Relaxed structures: Cmcm SrSn(001) on Fm-3m NaF(100)

2 cells of SrSn(001) on 6 of NaF(100), with [1-10] along [011]; the film is strained by +5.0% and −3.5% in the plane and +0.0% along its normal. The learned potential PET-MAD placed the film on the substrate, for up to three pairs of terminations. DFT then relaxed up to 6 Å on each side of the interface, with the rest of the substrate held and the rest of the film rigid, and the same atoms of each slab alone.

The interface (48 F, 48 Na, 12 Sn and 12 Sr atoms), relaxed in r2SCAN+rVV10:
120
Lattice="-6.4288 0 0 -3.2144 -9.6432 0 0 0 44.8" pbc="T T F"
F -6.427 -6.431 7.045
F -3.212 -6.431 7.045
F -6.427 -3.216 7.045
F -3.212 -3.216 7.045
F -6.427 -0.002 7.045
F -3.212 -0.002 7.045
Na -8.035 -8.039 7.081
Na -4.821 -8.039 7.081
Na -8.035 -4.824 7.081
Na -4.821 -4.824 7.081
Na -4.821 -1.61 7.081
Na -1.607 -1.61 7.081
Na -9.637 -9.64 9.356
Na -6.423 -9.64 9.356
F -8.028 -8.032 9.361
F -4.814 -8.032 9.361
Na -6.423 -6.426 9.356
Na -3.209 -6.426 9.356
F -8.028 -4.818 9.361
F -4.814 -4.818 9.361
Na -6.423 -3.212 9.356
Na -3.209 -3.212 9.356
F -4.814 -1.603 9.361
F -1.6 -1.603 9.361
Na -8.036 -8.036 11.65
Na -4.822 -8.036 11.65
F -6.429 -6.429 11.65
F -3.214 -6.429 11.65
Na -4.822 -4.822 11.65
Na -1.607 -4.822 11.65
F -6.429 -3.214 11.65
F -3.214 -3.214 11.65
Na -4.822 -1.607 11.65
Na -1.607 -1.607 11.65
F -3.214 0 11.65
F 0 0 11.65
F -8.036 -8.036 13.923
F -4.822 -8.036 13.923
Na -6.429 -6.429 13.923
Na -3.214 -6.429 13.923
F -4.822 -4.822 13.923
F -1.607 -4.822 13.923
Na -6.429 -3.214 13.923
Na -3.214 -3.214 13.923
F -4.822 -1.607 13.923
F -1.607 -1.607 13.923
Na -3.214 0 13.923
Na 0 0 13.923
Na -8.036 -8.036 16.196
Na -4.822 -8.036 16.196
F -6.429 -6.429 16.196
F -3.214 -6.429 16.196
Na -4.822 -4.822 16.196
Na -1.607 -4.822 16.196
F -6.429 -3.214 16.196
F -3.214 -3.214 16.196
Na -4.822 -1.607 16.196
Na -1.607 -1.607 16.196
F -3.214 0 16.196
F 0 0 16.196
Na -6.426 -9.64 18.478
F -8.041 -8.036 18.455
F -4.815 -8.033 18.476
Na -6.423 -6.422 18.471
Na -3.217 -6.415 18.483
F -4.819 -4.796 18.491
F -1.606 -4.81 18.493
Na -6.435 -3.213 18.506
Na -3.206 -3.21 18.504
F -4.821 -1.619 18.501
F -1.606 -1.613 18.491
Na -0.002 -0.005 18.485
Na -8.063 -8.026 20.697
F -6.427 -6.405 20.719
F -3.201 -0.006 20.744
Na -4.794 -8.019 20.771
F -3.208 -6.389 20.767
Na -8.033 -4.835 20.799
Na -4.806 -4.795 20.781
Na -4.823 -1.62 20.79
Na -1.609 -1.589 20.782
F -0.018 -0.026 20.785
F -6.479 -3.207 20.885
F -3.154 -3.205 20.882
F -8.052 -7.92 22.849
Na -6.556 -9.54 22.997
F -4.847 -8.095 23.014
Na -6.36 -6.488 22.957
F -4.818 -4.867 22.97
F -4.812 -1.572 22.986
Na -9.583 -9.57 23.188
Na -3.269 -6.483 23.298
Na -6.299 -3.177 23.302
Na -3.266 -3.244 23.305
F -7.817 -4.9 23.678
F -1.732 -1.467 23.736
Sr -7.498 -5.401 26.078
Sr -2.378 -0.896 26.053
Sn -8.72 -8.824 26.269
Sn -4.199 -4.002 26.343
Sr -4.026 -6.751 28.485
Sn -7.196 -8.218 28.585
Sn -2.465 -3.398 28.59
Sr -5.637 -1.863 28.564
Sn -8.934 -8.829 30.879
Sr -7.353 -5.517 30.856
Sn -4.134 -4.018 30.898
Sr -2.522 -0.694 30.889
Sn -7.182 -8.191 33.18
Sr -3.996 -6.686 33.18
Sn -2.36 -3.369 33.18
Sr -5.604 -1.865 33.18
Sn -8.906 -8.811 35.484
Sr -7.3 -5.485 35.509
Sn -4.084 -3.989 35.484
Sr -2.479 -0.664 35.509
Sn -7.265 -8.21 37.801
Sr -3.958 -6.67 37.809
Sn -2.444 -3.389 37.801
Sr -5.565 -1.848 37.809

The strained slab of Cmcm SrSn(001) alone (12 Sn and 12 Sr atoms), relaxed in r2SCAN+rVV10:
24
Lattice="-6.4288 0 0 -3.2144 -9.6432 0 0 0 25.6" pbc="T T F"
Sn -8.815 -8.778 7.011
Sr -7.332 -5.508 6.956
Sn -3.994 -3.955 7.011
Sr -2.51 -0.687 6.956
Sn -7.208 -8.19 9.343
Sr -3.986 -6.694 9.293
Sn -2.386 -3.368 9.344
Sr -5.593 -1.872 9.294
Sn -8.901 -8.813 11.644
Sr -7.307 -5.492 11.629
Sn -4.08 -3.992 11.644
Sr -2.485 -0.67 11.63
Sn -7.141 -8.17 13.928
Sr -3.955 -6.665 13.929
Sn -2.319 -3.349 13.928
Sr -5.563 -1.844 13.929
Sn -8.865 -8.79 16.232
Sn -4.043 -3.969 16.232
Sr -7.259 -5.465 16.258
Sr -2.438 -0.643 16.258
Sn -7.224 -8.189 18.549
Sn -2.403 -3.368 18.549
Sr -3.917 -6.649 18.557
Sr -5.524 -1.828 18.557
